Relaxed structures: amorphous Co45Fe39Hf16

A learned potential made each cell by melting and quenching, and DFT then relaxed it at 0 K.

A cell of the glass, with its volume free (Co44Fe38Hf16), relaxed in r2SCAN:
98
Lattice="10.8193 0 0 0 10.8193 0 0 0 10.8193" pbc="T T T"
Fe 7.353 1.512 0.032
Co 6.227 7.659 0.144
Co 6.678 10.009 0.141
Fe 5.212 2.949 0.178
Co 9.727 1.895 0.257
Hf 8.205 3.984 0.435
Hf 3.928 8.898 0.479
Co 2.547 0.379 0.691
Co 4.98 0.637 0.679
Fe 3.614 4.863 0.666
Hf 10.746 10.584 1.131
Fe 0.22 7.608 1.22
Co 0.977 2.079 1.399
Hf 0.893 4.648 1.392
Hf 8.528 8.389 1.601
Co 9.472 5.887 1.805
Fe 8.075 0.372 1.935
Fe 4.893 6.646 1.854
Co 7.129 6.194 1.954
Co 6.656 2.365 2.125
Co 2.523 6.851 2.141
Co 5.527 4.359 2.161
Fe 1.905 9.127 2.304
Fe 5.992 9.178 2.319
Hf 3.631 2.196 2.434
Fe 9.514 2.57 2.484
Co 3.851 10.331 2.835
Co 7.806 4.165 3.096
Fe 5.871 0.637 3.348
Co 10.51 9.405 3.288
Co 1.605 0.498 3.389
Hf 3.228 4.946 3.573
Fe 4.039 7.927 3.625
Co 1.045 2.945 3.663
Co 10.189 4.63 3.721
Hf 0.448 6.993 3.845
Co 10.177 0.912 3.985
Co 8.504 6.325 3.987
Fe 6.669 7.749 4.227
Hf 8.08 9.983 4.231
Fe 7.834 1.911 4.309
Fe 5.95 5.468 4.321
Co 5.545 3.084 4.565
Co 5.33 9.569 4.832
Co 4.1 0.841 4.983
Co 2.844 2.71 5.161
Co 2.627 6.725 5.174
Hf 2.546 9.456 5.175
Fe 9.896 2.948 5.273
Co 7.909 4.227 5.354
Co 9.263 8.022 5.544
Fe 10.752 9.822 5.577
Co 1.197 4.474 5.695
Fe 6.39 0.662 5.863
Fe 1.022 1.331 5.866
Fe 9.872 5.612 5.917
Fe 3.844 4.612 6.128
Fe 7.519 6.435 6.222
Hf 4.768 7.216 6.473
Fe 0.768 7.489 6.515
Hf 9.153 0.716 6.813
Co 7.336 2.535 6.836
Co 6.065 4.631 6.844
Fe 4.824 2.478 6.9
Hf 7.26 8.958 6.951
Co 2.926 0.978 7.133
Fe 4.527 10.064 7.064
Co 10.605 2.946 7.457
Co 2.593 5.993 7.525
Fe 1.504 9.919 7.544
Fe 2.201 3.278 7.703
Fe 0.388 5.245 7.881
Co 10.074 9.255 7.858
Co 9.237 7.066 8.018
Hf 8.545 4.586 8.176
Fe 3.011 8.278 8.409
Fe 6.566 6.491 8.539
Hf 6.295 0.567 8.641
Fe 4.288 4.404 8.753
Co 0.881 7.448 8.787
Fe 5.396 8.716 8.927
Co 8.765 2.151 8.955
Co 6.397 3.244 9.014
Hf 0.849 1.077 9.137
Fe 3.95 1.887 9.15
Co 3.46 10.478 9.238
Fe 7.843 8.587 9.471
Co 1.994 5.087 9.623
Fe 4.223 6.648 9.628
Fe 9.007 10.678 9.685
Co 0.014 3.551 9.759
Fe 10.395 5.904 10.143
Co 10.037 8.442 10.139
Co 1.455 9.368 10.18
Co 8.194 6.449 10.415
Fe 2.452 2.956 10.569
Fe 5.933 5.292 10.645
Co 2.098 7.025 10.759

A cell of the glass, with its volume free (Co46Fe40Hf16), relaxed in r2SCAN:
102
Lattice="10.945 0 0 0 10.945 0 0 0 10.945" pbc="T T T"
Hf 3.625 8.286 0.02
Fe 0.662 8.331 0.132
Co 10.824 1.588 0.151
Co 5.575 2.002 0.186
Hf 6.198 4.676 0.463
Hf 1.883 10.738 0.482
Fe 0.814 4.222 0.639
Fe 10.191 6.351 0.612
Co 7.972 2.097 0.662
Co 6.147 8.94 0.734
Fe 3.341 5.657 0.804
Co 3.729 3.401 0.986
Co 9.09 0.029 1.237
Co 7.951 6.912 1.44
Co 3.806 1.118 1.578
Fe 8.818 4.577 1.627
Fe 5.585 6.987 1.816
Co 10.15 8.637 1.795
Fe 1.552 2.275 1.909
Co 1.188 6.566 1.948
Co 9.834 2.446 2.021
Co 3.836 9.671 2.134
Hf 6.246 0.369 2.176
Fe 7.855 9.184 2.307
Fe 0.052 0.115 2.412
Fe 6.828 3.019 2.547
Fe 1.52 8.965 2.506
Co 4.849 4.896 2.706
Fe 2.331 4.558 2.876
Co 0.074 4.336 3.062
Co 7.154 5.511 3.143
Hf 3.359 7.053 3.237
Fe 2.283 0.3 3.289
Fe 5.548 8.85 3.425
Fe 8.537 1.008 3.478
Hf 4.067 2.522 3.591
Hf 9.737 6.518 3.588
Fe 8.665 3.664 3.868
Co 9.638 9.74 3.866
Co 4.613 0 4.113
Co 7.487 7.746 4.111
Hf 0.087 1.958 4.306
Co 0.546 8.106 4.44
Co 6.072 3.987 4.676
Co 5.595 6.515 4.669
Fe 7.06 10.319 4.724
Co 6.612 1.754 4.791
Co 3.757 4.961 4.834
Hf 2.913 9.303 5.114
Fe 1.427 6.012 5.183
Co 0.533 10.433 5.215
Co 1.863 3.58 5.255
Fe 10.379 4.335 5.431
Co 2.5 1.26 5.457
Co 9.288 0.325 5.784
Co 5.506 8.807 5.809
Fe 8.707 2.544 5.992
Hf 7.876 5.428 5.95
Fe 4.266 2.939 6.135
Hf 8.803 8.604 6.205
Fe 3.716 6.928 6.255
Hf 4.777 0.42 6.696
Fe 5.291 4.944 6.736
Co 0.93 8.456 6.74
Fe 10.376 6.43 6.754
Fe 0.117 1.945 6.935
Co 7.366 0.278 6.988
Co 2.975 4.685 7.143
Fe 6.688 2.783 7.213
Co 6.159 7.076 7.247
Fe 1.976 10.71 7.167
Co 0.742 4.387 7.308
Co 10.561 10.314 7.624
Fe 2.382 2.282 7.696
Co 3.539 8.776 7.778
Co 9.163 4.105 7.912
Fe 1.748 6.66 7.93
Fe 8.332 7.012 8.32
Fe 6.772 5.082 8.577
Hf 5.945 9.178 8.74
Co 8.492 9.776 8.686
Hf 9.002 1.435 8.769
Fe 10.482 7.975 8.807
Hf 4.651 3.05 8.933
Co 6.172 0.853 8.978
Hf 4.262 6.215 8.953
Fe 3.475 0.02 9.094
Fe 0.913 0.723 9.076
Co 1.555 9.251 9.08
Co 0.352 3.007 9.181
Fe 10.729 5.44 9.222
Co 2.214 4.361 9.423
Co 7.311 3.145 9.625
Co 8.432 5.616 10.166
Fe 10.245 10.177 10.24
Co 1.636 6.473 10.297
Fe 6.413 7.044 10.252
Fe 2.417 2.203 10.407
Co 9.54 3.609 10.562
Fe 8.538 8.385 10.626
Fe 7.395 10.739 10.632
Co 4.818 10.737 10.893

A cell of the glass, with its volume free (Co44Fe38Hf16), relaxed in r2SCAN:
98
Lattice="10.8315 0 0 0 10.8315 0 0 0 10.8315" pbc="T T T"
Co 5.037 4.5 0.123
Hf 0.413 1.464 0.459
Fe 5.956 2.158 0.6
Hf 9.945 4.395 0.618
Co 8.525 1.943 0.682
Fe 4.789 7.03 0.713
Fe 0.787 6.856 0.894
Co 2.636 10.618 1.027
Fe 6.834 10.641 0.954
Hf 3.251 2.486 1.098
Co 9.252 10.498 1.18
Co 4.812 9.354 1.321
Hf 7.298 7.918 1.39
Fe 7.426 3.814 1.494
Co 2.609 8.176 1.494
Co 9.881 8.164 1.669
Co 0.723 9.772 1.937
Hf 2.898 5.43 2.202
Co 5.968 5.637 2.173
Co 1.052 3.312 2.388
Co 8.464 5.784 2.417
Fe 4.813 0.814 2.525
Co 5.2 3.408 2.566
Fe 1.889 1.083 2.944
Co 10.665 5.84 2.897
Co 10.33 1.037 3.006
Hf 7.514 1.395 3.128
Co 4.598 7.41 3.073
Fe 6.164 9.43 3.25
Co 8.609 9.838 3.267
Fe 9.651 3.342 3.365
Fe 1.321 7.565 3.365
Hf 3.189 9.653 3.572
Fe 7.192 4.274 3.787
Fe 9.17 7.651 3.897
Fe 3.122 3.502 3.99
Fe 0.018 9.51 4.176
Co 5.001 5.179 4.318
Fe 6.884 6.837 4.336
Co 0.788 4.644 4.553
Co 5.435 0.105 4.761
Fe 0.839 2.252 4.779
Fe 5.608 2.612 4.809
Co 3.385 1.432 4.878
Fe 9.257 5.211 5.04
Fe 5.027 8.374 5.221
Co 7.548 9.334 5.233
Fe 9.578 0.76 5.316
Hf 2.796 6.148 5.307
Co 1.37 0.104 5.457
Co 8.194 2.951 5.47
Fe 0.14 7.045 5.499
Fe 2 8.624 5.716
Fe 7.222 0.836 6.11
Fe 6.908 4.966 6.077
Co 3.638 10.232 6.161
Fe 8.65 7.185 6.34
Fe 10.299 3.257 6.434
Co 2.137 3.557 6.351
Co 4.437 3.859 6.397
Co 5.035 6.177 6.593
Fe 10.752 9.228 6.664
Co 4.982 1.362 6.785
Co 5.881 9.874 7.034
Fe 0.524 5.3 7.066
Co 6.54 7.702 7.101
Co 2.636 1.445 7.159
Co 6.616 2.934 7.323
Fe 3.931 8.128 7.441
Co 8.667 1.931 7.687
Hf 8.497 9.725 7.723
Hf 0.199 0.934 7.846
Fe 1.471 7.491 7.829
Fe 1.984 9.878 7.888
Hf 8.798 4.937 8.162
Hf 3.084 5.414 8.295
Co 9.958 7.486 8.275
Fe 5.961 4.81 8.424
Fe 4.209 10.697 8.44
Co 1.366 3.288 8.511
Hf 4.174 2.666 9
Co 7.646 7.275 8.997
Hf 6.691 0.838 9.092
Fe 5.268 6.883 9.231
Co 10.09 2.95 9.362
Fe 0.48 5.839 9.471
Co 9.178 0.626 9.739
Co 2.336 0.745 9.653
Fe 5.997 9.104 9.705
Fe 7.422 3.309 9.823
Hf 3.265 8.694 9.938
Hf 0.198 9.187 10.018
Co 8.438 9.191 10.224
Co 2.796 6.135 10.62
Co 9.36 6.813 10.62
Co 4.593 0.383 10.694
Co 1.715 4.06 10.651
Fe 7.173 5.609 10.677

A cell of the glass, with its volume free (Co46Fe40Hf16), relaxed in r2SCAN:
102
Lattice="10.9583 0 0 0 10.9583 0 0 0 10.9583" pbc="T T T"
Co 0.186 10.331 0.011
Co 8.027 7.404 0.122
Co 4.593 1.899 0.217
Co 6.268 5.671 0.225
Co 9.033 0.537 0.285
Co 1.986 5.491 0.574
Co 2.285 0.862 0.661
Fe 8.499 5.02 0.686
Fe 5.627 7.842 0.727
Co 6.922 1.4 1.042
Co 3.344 7.766 0.979
Fe 1.091 7.785 1.179
Hf 4.548 10.352 1.174
Co 7.246 9.719 1.316
Fe 6.333 3.706 1.471
Co 9.262 2.855 1.554
Fe 0.856 3.104 1.646
Hf 9.716 8.943 1.716
Co 10.938 0.834 1.847
Fe 4.476 5.811 1.821
Co 3.324 3.627 2.005
Co 1.695 9.962 2.205
Hf 10.653 5.656 2.324
Co 8.734 0.57 2.545
Fe 4.867 1.912 2.535
Hf 7.237 6.859 2.606
Fe 2.082 1.309 3.036
Fe 2.369 6.151 3.003
Co 6.409 0.239 3.139
Co 7.386 2.451 3.191
Fe 3.339 8.492 3.224
Co 5.661 8.962 3.27
Fe 8.348 4.539 3.39
Fe 5.567 4.261 3.604
Co 0.861 8.098 3.627
Fe 1.723 3.906 3.711
Fe 8.032 9.55 3.763
Co 4.083 0.023 4.002
Hf 10.259 2.797 3.992
Co 4.9 6.615 4.091
Hf 10.733 10.614 4.239
Fe 3.663 2.722 4.503
Hf 9.501 7.498 4.705
Fe 8.288 0.905 4.816
Fe 5.822 1.785 5.02
Co 7.133 5.62 5.032
Co 0.622 5.86 4.952
Fe 2.215 10.042 5.042
Fe 6.793 8.083 5.219
Fe 1.625 1.598 5.366
Fe 2.386 7.687 5.403
Fe 4.38 8.852 5.513
Fe 6.253 10.353 5.459
Co 7.729 3.196 5.57
Hf 3.144 5.324 5.608
Fe 5.401 4.145 5.879
Fe 0.995 3.757 6.189
Fe 8.996 9.868 6.162
Fe 0.334 8.75 6.273
Fe 10.068 1.878 6.413
Co 5.367 6.635 6.45
Hf 9.591 4.929 6.581
Hf 3.914 0.515 6.803
Co 3.375 3.073 6.789
Co 7.838 6.9 6.841
Fe 0.896 10.934 6.936
Fe 7.441 0.86 6.961
Fe 1.098 6.674 7.168
Co 5.811 2.486 7.447
Co 7.024 4.779 7.389
Fe 2.623 9.173 7.72
Fe 5.309 9.247 7.674
Co 3.571 7.049 7.815
Co 1.392 2.139 7.889
Co 7.588 9.548 7.929
Co 8.337 2.782 7.963
Fe 4.703 4.868 8.114
Hf 9.498 7.769 8.233
Hf 9.77 0.406 8.591
Co 10.559 3.397 8.594
Hf 2.173 4.656 8.71
Hf 6.38 6.956 8.938
Fe 0.499 9.2 8.877
Co 3.913 2.32 8.99
Co 0.001 5.819 8.982
Fe 1.822 0.388 9.259
Co 8.654 5.149 9.261
Hf 6.668 0.676 9.505
Co 4.114 10.92 9.501
Hf 6.437 3.615 9.74
Fe 1.849 7.324 9.667
Fe 4.185 8.585 9.754
Co 6.433 9.266 10.017
Co 4.047 6.274 10.146
Co 8.822 9.438 10.121
Co 8.791 2.707 10.246
Fe 0.056 1.836 10.597
Fe 2.187 2.921 10.608
Co 2.284 9.496 10.679
Co 4.153 4.183 10.83
Co 10.744 4.31 10.838
Co 10.271 6.881 10.877
